Relaxed structures from a DFT study of these cases:
- (2,4-dimethylpentadienyl)(ethylcyclopentadienyl)ruthenium adsorbed on a full inhibitor layer of butanethiol (bound by BuSH → C4H9S* + ½ H2; 5.7 per nm²) on bare Ru(0001)
- the reaction Ru(EtCp)(dmpd) → C14H19Ru* + H* (by C-H scission; Ru(EtCp)(dmpd) = (2,4-dimethylpentadienyl)(ethylcyclopentadienyl)ruthenium) at a full inhibitor layer of butanethiol (bound by BuSH → C4H9S* + ½ H2; 5.7 per nm²) on bare Ru(0001)
- the reaction [C4H9S]* + Ru(EtCp)(dmpd) → dmpd* + [C4H9S]Ru(EtCp) (Ru(EtCp)(dmpd) = (2,4-dimethylpentadienyl)(ethylcyclopentadienyl)ruthenium) at a full inhibitor layer of butanethiol (bound by BuSH → C4H9S* + ½ H2; 5.7 per nm²) on bare Ru(0001)
- (2,4-dimethylpentadienyl)(ethylcyclopentadienyl)ruthenium adsorbed on a full inhibitor layer of butanethiol (bound by BuSH → C4H9S* + ½ H2; 5.7 per nm²), less one molecule per cell, on bare Ru(0001)
- the reaction Ru(EtCp)(dmpd) → C14H19Ru* + H* (by C-H scission; Ru(EtCp)(dmpd) = (2,4-dimethylpentadienyl)(ethylcyclopentadienyl)ruthenium) at a full inhibitor layer of butanethiol (bound by BuSH → C4H9S* + ½ H2; 5.7 per nm²), less one molecule per cell, on bare Ru(0001)
- the reaction [C4H9S]* + Ru(EtCp)(dmpd) → dmpd* + [C4H9S]Ru(EtCp) (Ru(EtCp)(dmpd) = (2,4-dimethylpentadienyl)(ethylcyclopentadienyl)ruthenium) at a full inhibitor layer of butanethiol (bound by BuSH → C4H9S* + ½ H2; 5.7 per nm²), less one molecule per cell, on bare Ru(0001)

They can include metastable forms and reference structures, such as a clean host or a free molecule. Learned potentials proposed many of the starting structures, and made any amorphous part.

A slab (C32H72Ru100S8), relaxed in r2SCAN+rVV10 with the first 50 atoms held:
212
Lattice="13.485 0 0 -6.7425 11.6784 0 0 0 27.5" pbc="T T F"
Ru 0 1.557 6
Ru 2.697 1.557 6
Ru 5.394 1.557 6
Ru 8.091 1.557 6
Ru 10.788 1.557 6
Ru -1.349 3.893 6
Ru 1.348 3.893 6
Ru 4.045 3.893 6
Ru 6.742 3.893 6
Ru 9.439 3.893 6
Ru -2.697 6.229 6
Ru 0 6.229 6
Ru 2.697 6.229 6
Ru 5.394 6.229 6
Ru 8.091 6.229 6
Ru -4.046 8.564 6
Ru -1.349 8.564 6
Ru 1.348 8.564 6
Ru 4.045 8.564 6
Ru 6.742 8.564 6
Ru -5.394 10.9 6
Ru -2.697 10.9 6
Ru 0 10.9 6
Ru 2.697 10.9 6
Ru 5.394 10.9 6
Ru 1.348 0.779 8.126
Ru 4.045 0.779 8.126
Ru 6.742 0.779 8.126
Ru 9.439 0.779 8.126
Ru 12.136 0.779 8.126
Ru 0 3.114 8.126
Ru 2.697 3.114 8.126
Ru 5.394 3.114 8.126
Ru 8.091 3.114 8.126
Ru 10.788 3.114 8.126
Ru -1.349 5.45 8.126
Ru 1.348 5.45 8.126
Ru 4.045 5.45 8.126
Ru 6.742 5.45 8.126
Ru 9.439 5.45 8.126
Ru -2.697 7.786 8.126
Ru 0 7.786 8.126
Ru 2.697 7.786 8.126
Ru 5.394 7.786 8.126
Ru 8.091 7.786 8.126
Ru -4.046 10.121 8.126
Ru -1.349 10.121 8.126
Ru 1.348 10.121 8.126
Ru 4.045 10.121 8.126
Ru 6.742 10.121 8.126
Ru 5.389 1.554 10.243
Ru 10.791 1.558 10.228
Ru 6.733 3.9 10.249
Ru 9.448 3.892 10.248
Ru -2.696 6.235 10.241
Ru -0.004 6.22 10.239
Ru 5.4 6.233 10.232
Ru 8.087 6.23 10.245
Ru -4.044 8.569 10.233
Ru -1.355 8.556 10.249
Ru 4.055 8.564 10.24
Ru 6.743 8.562 10.248
Ru 0.006 10.902 10.248
Ru 2.704 10.912 10.24
Ru 5.395 10.898 10.244
Ru 0.011 1.548 10.255
Ru 8.101 1.548 10.26
Ru 2.683 1.567 10.262
Ru -1.358 3.887 10.252
Ru 1.359 3.891 10.26
Ru 4.04 3.893 10.256
Ru 2.702 6.232 10.264
Ru 1.363 8.559 10.255
Ru -5.388 10.911 10.259
Ru -2.704 10.901 10.253
Ru 9.432 0.748 12.335
Ru 1.351 0.774 12.309
Ru 4.028 0.772 12.317
Ru 6.776 0.765 12.319
Ru 12.184 0.752 12.334
Ru -0.008 3.117 12.326
Ru 5.391 3.098 12.315
Ru 8.068 3.138 12.296
Ru 10.794 3.108 12.315
Ru -1.326 5.434 12.293
Ru 4.051 5.433 12.31
Ru 6.784 5.446 12.303
Ru 9.432 5.448 12.311
Ru 1.315 5.482 12.315
Ru -2.692 7.762 12.324
Ru 0.014 7.789 12.317
Ru 2.708 7.769 12.325
Ru 5.419 7.784 12.334
Ru 8.073 7.794 12.315
Ru -1.341 10.123 12.309
Ru 1.331 10.113 12.309
Ru 4.053 10.087 12.301
Ru -4.057 10.168 12.347
Ru 6.746 10.166 12.28
Ru 2.689 3.144 12.369
S 5.384 1.491 14.043
S 10.854 1.559 14.015
S -4.076 8.566 14.008
S 4.251 8.667 14.141
S 0.043 9.293 14.066
S -0.032 4.625 14.163
S 8.182 4.592 14.158
S 3.632 4.329 14.3
H 5.79 10.251 15.068
H -2.199 4.554 15.222
H -1.567 6.201 15.164
H 6.081 4.618 15.325
H 2.025 5.902 15.279
H 6.833 6.218 15.319
C -1.315 5.167 15.414
C 7.018 5.156 15.499
C 4.998 9.65 15.528
H 3.61 1.634 15.599
C 2.961 5.449 15.609
H 4.497 0.103 15.735
C 4.605 1.189 15.688
H 3.716 6.238 15.684
H 2.143 10.777 15.702
C 11.385 1.619 15.778
H -1.232 2.283 15.776
C -4.322 8.532 15.832
H 1.413 8.466 15.827
C 0.651 9.25 15.804
H 4.199 10.324 15.848
H 0.519 11.386 15.818
H 11.727 0.612 16.022
H -5.126 9.246 16.027
H 8.811 7.521 16.063
C 1.186 10.612 16.21
H -2.279 8.152 16.325
H 6.311 8.164 16.333
H -2.693 9.853 16.29
H -0.2 8.945 16.42
H 9.37 1.517 16.509
H 10.041 3.129 16.499
C -3.062 8.869 16.599
C 10.286 2.084 16.711
C 5.51 8.822 16.684
H 5.495 2.82 16.758
C -0.799 5.04 16.833
H 6.373 1.307 16.917
C 5.367 1.739 16.874
H 1.967 4.008 16.855
C 2.82 4.694 16.917
C 7.582 4.896 16.883
H 7.789 3.827 17.006
H -0.468 4.012 17.026
H 8.543 5.414 16.997
H 0.083 5.677 16.955
H 3.705 4.064 17.064
H 4.713 8.17 17.061
H 6.853 10.327 17.439
H -2.2 6.458 17.618
H -2.743 4.803 17.715
H 6.309 6.398 17.745
C 1.322 10.765 17.725
C -1.865 5.442 17.846
C 6.019 9.719 17.811
H 8.504 0.066 17.938
H 5.696 4.773 17.914
H 3.139 9.596 17.926
C 6.614 5.371 17.965
H 1.826 6.294 17.971
H 3.647 1.944 18.15
C 2.673 5.615 18.123
C -3.299 8.842 18.107
H 5.232 10.432 18.083
H 4.386 0.36 18.198
C 4.615 1.431 18.168
C 10.698 1.909 18.171
H 3.561 6.255 18.193
H 0.322 10.779 18.171
H 11.675 2.38 18.332
H 1.676 8.699 18.31
H 10.846 0.84 18.369
H -3.74 7.877 18.384
H -4.047 9.6 18.366
C 2.154 9.677 18.392
H -1.266 8.327 18.674
H -1.604 10.056 18.694
H 7.261 8.252 18.82
C -2.028 9.074 18.913
H 8.69 2.058 18.982
H 9.6 3.562 19.041
C 6.445 8.941 19.048
C 9.685 2.48 19.152
C -1.383 5.37 19.288
C 5.389 1.824 19.417
H 5.6 2.896 19.427
H 1.599 4.206 19.372
C 2.489 4.84 19.421
C 7.198 5.306 19.369
H 8.117 5.897 19.437
H -0.499 5.996 19.44
H 5.613 8.349 19.439
H 6.346 1.298 19.465
H 2.302 9.885 19.454
H 3.348 4.188 19.608
H -1.111 4.347 19.562
H 7.448 4.281 19.65
H 6.785 9.608 19.843
H -2.155 5.707 19.984
H -2.218 9.025 19.987
H 6.497 5.695 20.111
H 9.963 2.272 20.187
H 4.832 1.586 20.326
H 2.38 5.505 20.28

A slab (C32H72Ru100S8), relaxed in r2SCAN+rVV10 with the first 50 atoms held:
212
Lattice="13.485 0 0 -6.7425 11.6784 0 0 0 27.5" pbc="T T F"
Ru 0 1.557 6
Ru 2.697 1.557 6
Ru 5.394 1.557 6
Ru 8.091 1.557 6
Ru 10.788 1.557 6
Ru -1.349 3.893 6
Ru 1.348 3.893 6
Ru 4.045 3.893 6
Ru 6.742 3.893 6
Ru 9.439 3.893 6
Ru -2.697 6.229 6
Ru 0 6.229 6
Ru 2.697 6.229 6
Ru 5.394 6.229 6
Ru 8.091 6.229 6
Ru -4.046 8.564 6
Ru -1.349 8.564 6
Ru 1.348 8.564 6
Ru 4.045 8.564 6
Ru 6.742 8.564 6
Ru -5.394 10.9 6
Ru -2.697 10.9 6
Ru 0 10.9 6
Ru 2.697 10.9 6
Ru 5.394 10.9 6
Ru 1.348 0.779 8.126
Ru 4.045 0.779 8.126
Ru 6.742 0.779 8.126
Ru 9.439 0.779 8.126
Ru 12.136 0.779 8.126
Ru 0 3.114 8.126
Ru 2.697 3.114 8.126
Ru 5.394 3.114 8.126
Ru 8.091 3.114 8.126
Ru 10.788 3.114 8.126
Ru -1.349 5.45 8.126
Ru 1.348 5.45 8.126
Ru 4.045 5.45 8.126
Ru 6.742 5.45 8.126
Ru 9.439 5.45 8.126
Ru -2.697 7.786 8.126
Ru 0 7.786 8.126
Ru 2.697 7.786 8.126
Ru 5.394 7.786 8.126
Ru 8.091 7.786 8.126
Ru -4.046 10.121 8.126
Ru -1.349 10.121 8.126
Ru 1.348 10.121 8.126
Ru 4.045 10.121 8.126
Ru 6.742 10.121 8.126
Ru 5.385 1.561 10.237
Ru 8.101 1.554 10.228
Ru 10.787 1.56 10.231
Ru -1.355 3.879 10.24
Ru 9.452 3.89 10.249
Ru -2.688 6.236 10.248
Ru -0.004 6.232 10.233
Ru 5.392 6.232 10.237
Ru 8.085 6.234 10.24
Ru -4.05 8.569 10.235
Ru 4.048 8.562 10.235
Ru 6.742 8.56 10.238
Ru 0.006 10.903 10.238
Ru 2.703 10.909 10.245
Ru 0.011 1.554 10.255
Ru 2.682 1.555 10.251
Ru 1.351 3.9 10.264
Ru 4.041 3.892 10.254
Ru 6.73 3.899 10.251
Ru 2.683 6.238 10.279
Ru -1.332 8.552 10.287
Ru 1.344 8.556 10.271
Ru -5.394 10.913 10.25
Ru -2.701 10.905 10.259
Ru 5.395 10.905 10.252
Ru 1.333 0.783 12.308
Ru 4.014 0.76 12.323
Ru 6.756 0.793 12.284
Ru 9.417 0.761 12.325
Ru 12.174 0.755 12.337
Ru 0.021 3.091 12.282
Ru 5.402 3.107 12.319
Ru 10.811 3.133 12.334
Ru 8.084 3.17 12.28
Ru -1.363 5.437 12.293
Ru 1.35 5.446 12.312
Ru 4.029 5.426 12.329
Ru 6.734 5.449 12.316
Ru 9.458 5.411 12.308
Ru -2.722 7.781 12.313
Ru 2.721 7.774 12.344
Ru 5.416 7.775 12.304
Ru 8.071 7.804 12.305
Ru -1.352 10.144 12.3
Ru 1.323 10.14 12.302
Ru 4.058 10.123 12.318
Ru -4.071 10.166 12.337
Ru 6.749 10.161 12.279
Ru 2.647 3.13 12.352
Ru -0.008 7.806 12.552
S 5.422 1.423 14.034
S 10.789 1.496 14.013
S -4.122 8.608 14.014
S 4.168 8.568 14.043
S 8.097 4.746 14.113
S -0.401 6.175 14.201
S 0.202 9.471 14.186
S 3.443 4.225 14.28
H 8.263 2.626 15.273
H -2.515 6.309 15.335
H 6.254 6.946 15.297
H 1.332 4.524 15.434
H -0.27 1.035 15.484
H -1.59 7.815 15.505
H 2.187 9.428 15.484
C 8.067 3.646 15.61
C 2.349 4.86 15.637
H 2.36 5.954 15.589
C -1.535 6.726 15.577
C 5.831 0.8 15.717
C 11.096 0.934 15.744
H 1.27 7.925 15.694
H 7.788 8.885 15.748
C 1.201 9.015 15.693
H -1.192 11.423 15.698
H 4.249 11.525 15.691
H 6.921 0.864 15.771
C 4.835 8.472 15.775
C -4.631 8.65 15.781
H 5.555 9.295 15.844
H 4.72 6.339 15.859
H 7.037 3.713 15.971
C 5.467 7.119 16.04
H 8.973 7.625 16.148
C 12.469 1.353 16.223
H 10.084 3.98 16.244
H -3.99 10.653 16.197
H -0.959 2.449 16.261
H 10.295 1.344 16.365
H 3.995 8.678 16.443
H -2.794 9.427 16.581
C -3.866 9.65 16.622
H 5.278 2.638 16.684
C 9.071 4.092 16.652
C 5.174 1.56 16.848
H 4.098 1.357 16.856
H -0.989 5.166 16.944
H 8.935 5.159 16.868
C -1.013 6.263 16.919
H 0.588 10.655 16.931
H 2.81 3.251 16.981
C 2.841 4.345 16.981
H 0.024 6.591 17.037
C 0.64 9.565 16.987
H 3.892 4.621 17.131
H -0.386 9.211 17.141
H 1.466 0.956 17.364
C 6.033 6.978 17.455
H 6.045 11.346 17.518
C 12.807 0.763 17.588
H 6.426 5.958 17.555
H 6.892 7.646 17.577
H 8.924 2.214 17.69
C 8.924 3.281 17.938
H 0.956 4.583 17.983
H -2.858 6.398 18.023
H -1.919 7.873 18.021
H 2.52 9.553 18.029
C 0.685 1.23 18.079
H 6.884 1.321 18.118
C 1.998 4.881 18.134
H 1.998 5.976 18.096
C -1.835 6.784 18.094
C -4.352 9.615 18.071
H -5.394 9.955 18.106
C 5.8 1.18 18.187
H 0.702 2.318 18.181
H 1.591 8.082 18.231
C 1.503 9.174 18.184
H 12.034 1.037 18.316
H 5.646 0.114 18.372
H 7.941 3.485 18.379
H 4.109 6.673 18.415
H -4.357 8.577 18.423
H 11.007 3.382 18.525
C 5.025 7.249 18.566
H 4.746 8.304 18.605
H -3.452 11.496 18.657
H 0.943 0.796 19.047
C 10.018 3.564 18.957
H -2.474 10.08 19.041
C -3.498 10.461 19.002
H 5.41 3.063 19.181
C 5.256 1.994 19.35
H 9.989 4.603 19.288
C -1.219 6.413 19.437
H 4.182 1.838 19.472
C 2.465 4.419 19.506
H -1.129 5.33 19.545
H -0.215 6.835 19.53
H 5.431 6.983 19.544
C 0.955 9.707 19.501
H 0.925 10.799 19.497
H 2.407 3.332 19.594
H 3.501 4.709 19.692
H -0.063 9.35 19.674
H 9.916 2.93 19.84
H -3.891 10.464 20.021
H 5.741 1.728 20.291
H 1.849 4.85 20.298
H -1.817 6.785 20.272
H 1.568 9.391 20.347

A slab (C35H74Ru100S7), relaxed in r2SCAN+rVV10 with the first 50 atoms held:
216
Lattice="13.485 0 0 -6.7425 11.6784 0 0 0 32.5" pbc="T T F"
Ru 0 1.557 6
Ru 2.697 1.557 6
Ru 5.394 1.557 6
Ru 8.091 1.557 6
Ru 10.788 1.557 6
Ru -1.349 3.893 6
Ru 1.348 3.893 6
Ru 4.045 3.893 6
Ru 6.742 3.893 6
Ru 9.439 3.893 6
Ru -2.697 6.229 6
Ru 0 6.229 6
Ru 2.697 6.229 6
Ru 5.394 6.229 6
Ru 8.091 6.229 6
Ru -4.046 8.564 6
Ru -1.349 8.564 6
Ru 1.348 8.564 6
Ru 4.045 8.564 6
Ru 6.742 8.564 6
Ru -5.394 10.9 6
Ru -2.697 10.9 6
Ru 0 10.9 6
Ru 2.697 10.9 6
Ru 5.394 10.9 6
Ru 1.348 0.779 8.126
Ru 4.045 0.779 8.126
Ru 6.742 0.779 8.126
Ru 9.439 0.779 8.126
Ru 12.136 0.779 8.126
Ru 0 3.114 8.126
Ru 2.697 3.114 8.126
Ru 5.394 3.114 8.126
Ru 8.091 3.114 8.126
Ru 10.788 3.114 8.126
Ru -1.349 5.45 8.126
Ru 1.348 5.45 8.126
Ru 4.045 5.45 8.126
Ru 6.742 5.45 8.126
Ru 9.439 5.45 8.126
Ru -2.697 7.786 8.126
Ru 0 7.786 8.126
Ru 2.697 7.786 8.126
Ru 5.394 7.786 8.126
Ru 8.091 7.786 8.126
Ru -4.046 10.121 8.126
Ru -1.349 10.121 8.126
Ru 1.348 10.121 8.126
Ru 4.045 10.121 8.126
Ru 6.742 10.121 8.126
Ru 8.108 1.546 10.224
Ru 5.392 1.561 10.234
Ru 10.785 1.56 10.244
Ru -1.357 3.878 10.239
Ru 6.735 3.897 10.248
Ru 9.456 3.885 10.246
Ru -0.003 6.23 10.236
Ru 5.397 6.235 10.229
Ru 8.086 6.23 10.238
Ru -4.05 8.569 10.237
Ru 4.049 8.568 10.235
Ru -5.396 10.917 10.244
Ru 0.005 10.903 10.241
Ru 2.711 10.91 10.243
Ru -0.011 1.553 10.263
Ru 2.681 1.557 10.258
Ru 1.351 3.901 10.262
Ru 4.045 3.89 10.253
Ru -2.689 6.236 10.26
Ru 2.681 6.236 10.269
Ru -1.334 8.552 10.29
Ru 1.341 8.557 10.262
Ru 6.745 8.557 10.253
Ru -2.695 10.91 10.252
Ru 5.386 10.917 10.257
Ru 1.359 0.793 12.291
Ru 4.017 0.76 12.328
Ru 6.779 0.793 12.289
Ru 9.448 0.784 12.294
Ru 0.003 3.099 12.297
Ru 2.669 3.149 12.342
Ru 5.406 3.107 12.317
Ru 8.128 3.13 12.296
Ru 10.818 3.091 12.297
Ru -1.364 5.429 12.305
Ru 4.042 5.43 12.315
Ru 9.47 5.414 12.309
Ru 1.36 5.456 12.303
Ru 6.755 5.453 12.32
Ru -2.724 7.784 12.31
Ru 2.711 7.767 12.338
Ru 5.412 7.766 12.312
Ru 8.08 7.803 12.317
Ru -1.354 10.145 12.306
Ru 1.33 10.138 12.301
Ru 4.047 10.134 12.318
Ru 6.742 10.133 12.259
Ru -4.067 10.163 12.316
Ru 12.155 0.777 12.385
Ru -0.022 7.795 12.562
S 5.427 1.435 14.02
S 4.122 8.549 14.035
S 8.065 4.633 14.061
S -4.193 8.701 14.065
S 0.164 9.487 14.157
S 3.491 4.284 14.277
S -0.545 6.243 14.261
H -0.024 3.368 14.414
H 0.208 0.139 14.534
C 12.641 0.476 14.511
H 10.003 0.209 14.613
H 5.251 11.335 14.824
H 1.103 2.201 15.132
C 12.497 1.668 15.345
C 0.122 2.665 15.272
H 1.422 5.053 15.336
H -2.732 6.438 15.256
C -1.758 6.838 15.546
H 6.34 7.336 15.484
H -1.795 7.927 15.472
H 7.445 9.18 15.452
H -4.489 11.204 15.535
C 9.662 0.347 15.637
C 2.479 5.111 15.59
H 2.761 6.168 15.58
H 2.027 9.36 15.598
C 5.724 0.836 15.733
H 7.833 2.895 15.684
C 7.6 3.961 15.713
H 6.515 4.098 15.746
H 1.049 7.884 15.72
C 1.017 8.976 15.732
C -4.976 9.121 15.691
H -1.322 11.465 15.701
C 4.557 8.472 15.836
H 6.81 0.881 15.852
H 2.02 11.493 15.919
H 4.999 6.372 16.047
H 0.141 3.318 16.148
H 5.004 9.448 16.056
C 11.485 1.923 16.222
C 5.5 7.337 16.187
C -4.503 10.422 16.307
H 8.674 8.263 16.351
H 3.614 8.401 16.381
C 10.295 1.15 16.512
H 3.93 1.525 16.691
H 5.252 2.673 16.737
H 8.269 5.742 16.708
H -3.473 10.324 16.673
C 5.013 1.609 16.821
H 11.606 2.81 16.844
H 2.557 3.382 16.858
H 9.359 4.373 16.869
C 2.759 4.455 16.932
C 8.299 4.657 16.86
H -1.309 5.275 16.941
C -1.332 6.372 16.92
H 0.324 10.617 16.933
C 0.384 9.528 16.991
H 7.024 10.899 17.046
H -0.308 6.703 17.121
H -0.647 9.169 17.09
H 3.824 4.545 17.18
H 1.667 1.274 17.405
C -5.443 10.819 17.447
C 5.994 7.485 17.629
H 0.854 4.953 17.775
H 6.847 6.82 17.782
H 6.376 8.501 17.767
C 9.779 1.286 17.92
H -3.264 6.517 17.859
H 8.811 0.797 18.045
C 1.908 5.056 18.044
C -2.245 6.876 18.033
H -2.299 7.972 17.994
C 1.679 0.448 18.12
H 2.105 6.133 18.1
H 2.209 9.536 18.122
C 5.431 1.099 18.199
H 6.526 1.061 18.239
H 9.68 2.338 18.205
C 7.632 4.294 18.184
H 6.59 4.634 18.154
C 1.189 9.149 18.232
H -5.463 10.015 18.193
H 5.093 0.063 18.323
H 7.587 3.204 18.275
H 1.276 8.059 18.29
H 2.68 0.386 18.55
H 10.482 0.839 18.63
H 4.556 6.171 18.579
H 4.084 7.868 18.611
C 4.937 7.189 18.686
H 0.982 0.696 18.924
C 4.919 1.961 19.344
H 5.289 2.985 19.251
H 3.83 2.009 19.351
H 1.901 3.352 19.379
C 2.14 4.418 19.406
C 8.331 4.881 19.402
H 8.353 5.974 19.359
C -1.759 6.429 19.405
H 9.367 4.537 19.463
H -1.705 5.338 19.461
C 0.571 9.685 19.517
H 0.547 10.777 19.513
H -0.755 6.815 19.605
H -0.457 9.333 19.633
H 3.182 4.516 19.722
H 5.347 7.287 19.693
H 1.514 4.881 20.171
H -2.418 6.773 20.204
H 5.245 1.573 20.312
H 7.827 4.593 20.326
H 1.136 9.365 20.394

A molecule (C11H18RuS), relaxed in r2SCAN+rVV10:
31
C11H18RuS
C -1.611 0.256 -3.29
C -0.763 -0.993 -3.093
C 0.105 -0.909 -1.842
C 1.008 -2.087 -1.537
S 1.847 -1.668 0.032
H -2.272 0.416 -2.435
H -0.981 1.142 -3.389
H -2.23 0.181 -4.185
H -0.114 -1.148 -3.96
H -1.405 -1.876 -3.02
H 0.738 0.009 -1.94
H -0.604 -0.768 -0.976
H 1.744 -2.241 -2.331
H 0.435 -3.01 -1.42
Ru 0.728 0.298 0.176
C 1.663 1.523 1.592
C 0.473 0.947 2.156
C 0.408 0.078 3.37
C -0.671 -0.996 3.314
C -0.641 1.438 1.374
C -0.143 2.309 0.365
C 1.279 2.338 0.47
H 2.669 1.365 1.952
H 1.387 -0.387 3.511
H 0.242 0.722 4.244
H -0.505 -1.653 2.46
H -1.667 -0.559 3.22
H -0.66 -1.599 4.223
H -1.679 1.185 1.529
H -0.731 2.801 -0.395
H 1.949 2.886 -0.174
